Relaxed structures from a DFT study of ZrCl4 adsorbed on fluorinated rutile SnO2(110), with 4.7 terminal F and 4.7 bridging F per nm²

They can include metastable forms and reference structures, such as a clean host or a free molecule. Learned potentials proposed many of the starting structures, and made any amorphous part.

A slab (Cl4F24O84Sn48Zr), relaxed in r2SCAN+rVV10 with the first 78 atoms held:
161
Lattice="11.7086 0 0 4.0184 10.9974 0 0 0 35" pbc="T T F"
F 2.622 1.834 5.001
F 5.241 3.667 5.001
F 7.865 5.499 5.001
F 10.487 7.33 5.001
F 13.108 9.16 5.001
F 4.019 10.996 5
F 7.162 0.92 5.77
F 9.783 2.751 5.77
F 12.404 4.586 5.769
F 3.317 6.419 5.77
F 5.939 8.251 5.77
F 8.559 10.085 5.769
Sn 11.705 0.003 6.897
Sn 2.618 1.837 6.897
Sn 5.239 3.67 6.898
Sn 7.86 5.502 6.898
Sn 10.481 7.336 6.897
Sn 13.102 9.168 6.897
O 9.626 0.186 7.003
O 4.697 1.655 7.011
O 12.247 2.019 7.004
O 7.318 3.487 7.01
O 3.159 3.853 7.006
O 9.939 5.321 7.011
O 5.781 5.686 7.006
O 12.559 7.154 7.012
O 8.402 7.519 7.005
O 3.473 8.987 7.01
O 11.023 9.352 7.005
O 6.094 10.82 7.011
Sn 5.851 0.004 7.1
Sn 8.472 1.837 7.101
Sn 11.093 3.67 7.098
Sn 13.714 5.503 7.1
Sn 4.627 7.336 7.1
Sn 7.248 9.169 7.099
O 7.161 0.921 8.353
O 9.782 2.755 8.352
O 12.402 4.587 8.352
O 3.316 6.42 8.352
O 5.937 8.254 8.352
O 8.558 10.087 8.352
O 11.704 0.006 8.982
O 2.617 1.838 8.983
O 5.239 3.671 8.984
O 7.86 5.503 8.984
O 10.481 7.336 8.983
O 13.102 9.17 8.983
Sn 1.308 0.92 10.277
Sn 3.929 2.753 10.277
Sn 6.55 4.586 10.278
Sn 9.171 6.419 10.278
Sn 11.792 8.252 10.277
Sn 14.413 10.085 10.277
O 9.217 0.771 10.363
Sn 7.162 0.921 10.416
O 5.106 1.071 10.364
O 11.839 2.604 10.364
Sn 9.783 2.753 10.415
O 7.727 2.903 10.363
O 2.751 4.437 10.364
Sn 12.404 4.586 10.414
O 10.348 4.736 10.364
O 5.373 6.27 10.362
Sn 3.317 6.42 10.415
O 12.969 6.569 10.362
O 7.994 8.103 10.363
Sn 5.938 8.252 10.415
O 3.882 8.402 10.363
O 10.614 9.936 10.362
Sn 8.559 10.085 10.415
O 6.503 10.235 10.362
O 11.706 0.004 11.594
O 2.618 1.837 11.595
O 5.239 3.671 11.595
O 7.86 5.504 11.595
O 10.482 7.336 11.595
O 13.102 9.169 11.594
O 3.319 6.417 12.447
O 7.163 0.92 12.454
O 9.784 2.751 12.454
O 12.4 4.582 12.452
O 5.944 8.254 12.452
O 8.561 10.084 12.454
Sn 11.705 0.002 13.634
Sn 2.62 1.837 13.633
Sn 5.24 3.669 13.634
Sn 7.86 5.502 13.633
Sn 10.484 7.335 13.634
Sn 13.104 9.168 13.638
O 9.649 0.152 13.689
O 4.675 1.688 13.682
O 12.272 1.985 13.69
O 7.295 3.521 13.682
O 3.184 3.821 13.684
O 9.916 5.353 13.688
O 5.803 5.653 13.684
O 12.54 7.185 13.675
O 8.427 7.484 13.69
O 3.451 9.017 13.675
O 11.049 9.318 13.69
O 6.072 10.852 13.688
Sn 5.852 0.005 13.772
Sn 8.472 1.836 13.772
Sn 11.093 3.667 13.775
Sn 13.712 5.501 13.756
Sn 4.63 7.338 13.756
Sn 7.252 9.169 13.775
O 3.311 6.428 15.046
O 7.16 0.924 15.066
O 9.777 2.759 15.065
O 12.411 4.589 15.063
O 5.933 8.247 15.063
O 8.556 10.093 15.066
O 2.625 1.846 15.697
O 5.24 3.669 15.699
O 7.85 5.5 15.697
O 10.499 7.325 15.695
O 13.117 9.149 15.706
O 4.02 10.982 15.695
Sn 1.311 0.919 16.938
Sn 9.172 6.416 16.939
O 9.241 0.736 17.034
O 5.084 1.1 17.046
O 11.861 2.566 17.001
Sn 3.935 2.753 16.959
O 7.707 2.934 17.046
Sn 6.549 4.581 16.959
O 8.023 8.07 17.002
Sn 11.792 8.25 16.967
O 10.64 9.902 17.034
Sn 14.416 10.085 16.967
O 2.797 4.426 17.061
Sn 12.408 4.574 17.146
O 10.333 4.768 17.055
O 5.368 6.224 17.061
Sn 3.31 6.429 17.109
O 12.949 6.591 17.06
Sn 5.949 8.245 17.147
O 3.868 8.429 17.06
O 6.479 10.261 17.055
Sn 7.164 0.918 17.155
Sn 9.786 2.749 17.152
Sn 8.563 10.081 17.153
F 11.709 0.035 18.268
F 2.614 1.844 18.272
F 5.245 3.662 18.287
F 7.856 5.51 18.273
F 10.453 7.343 18.269
F 13.099 9.174 18.281
F 7.166 0.915 19.049
F 9.804 2.744 19.047
F 12.49 4.453 19.036
F 6.034 8.127 19.037
F 8.562 10.062 19.047
F 3.214 6.568 19.057
Cl 12.312 7.006 20.721
Cl 3.694 9.18 20.713
Zr 2.885 7.049 21.303
Cl 4.252 5.113 21.357
Cl 14.387 7.351 23.596
